Relaxed structures from a DFT study of the reaction HCOOH* → CHOH* + O* on Mo(110) precovered with 6.2 O per nm²

They can include metastable forms and reference structures, such as a clean host or a free molecule. Learned potentials proposed many of the starting structures, and made any amorphous part.

A slab (Mo64O7), relaxed in rev-vdW-DF2 with the first 32 atoms held:
71
Lattice="10.9074 0 0 -3.6358 10.2836 0 0 0 22.5" pbc="T T F"
Mo 0 0 6
Mo 2.727 0 6
Mo 5.454 0 6
Mo 8.181 0 6
Mo -0.909 2.571 6
Mo 1.818 2.571 6
Mo 4.545 2.571 6
Mo 7.272 2.571 6
Mo -1.818 5.142 6
Mo 0.909 5.142 6
Mo 3.636 5.142 6
Mo 6.363 5.142 6
Mo -2.727 7.713 6
Mo 0 7.713 6
Mo 2.727 7.713 6
Mo 5.454 7.713 6
Mo 0.909 1.285 8.226
Mo 3.636 1.285 8.226
Mo 6.363 1.285 8.226
Mo 9.089 1.285 8.226
Mo 0 3.856 8.226
Mo 2.727 3.856 8.226
Mo 5.454 3.856 8.226
Mo 8.181 3.856 8.226
Mo -0.909 6.427 8.226
Mo 1.818 6.427 8.226
Mo 4.545 6.427 8.226
Mo 7.272 6.427 8.226
Mo -1.818 8.998 8.226
Mo 0.909 8.998 8.226
Mo 3.636 8.998 8.226
Mo 6.363 8.998 8.226
Mo 5.47 0.006 10.439
Mo 8.161 0.014 10.421
Mo 0.875 5.15 10.43
Mo 6.361 5.144 10.427
Mo -0.898 10.276 10.437
Mo 7.261 10.274 10.448
Mo 1.813 2.558 10.488
Mo 4.55 2.566 10.498
Mo 7.276 2.569 10.493
Mo 9.996 2.56 10.502
Mo 9.076 5.146 10.466
Mo 3.619 5.158 10.481
Mo -2.722 7.716 10.493
Mo -0.004 7.726 10.499
Mo 2.708 7.733 10.481
Mo 5.445 7.712 10.473
Mo 2.548 3.914 12.631
Mo 4.596 6.379 12.617
Mo 6.285 9.072 12.582
Mo 6.451 1.244 12.703
Mo 1.009 1.274 12.687
Mo 3.74 1.252 12.705
Mo 9.177 1.269 12.707
Mo -0.077 3.925 12.689
Mo 5.404 3.924 12.675
Mo 8.039 3.948 12.655
Mo 1.84 6.348 12.708
Mo -0.842 6.375 12.667
Mo 7.213 6.446 12.698
Mo 3.624 9.012 12.662
Mo -1.886 9.052 12.708
Mo 0.818 9.076 12.679
O -0.375 2.304 13.837
O 2.376 2.286 13.831
O 5.07 2.321 13.827
O 7.809 2.291 13.826
O 3.158 7.377 13.811
O -0.451 8.016 13.831
O 7.612 8.088 13.819
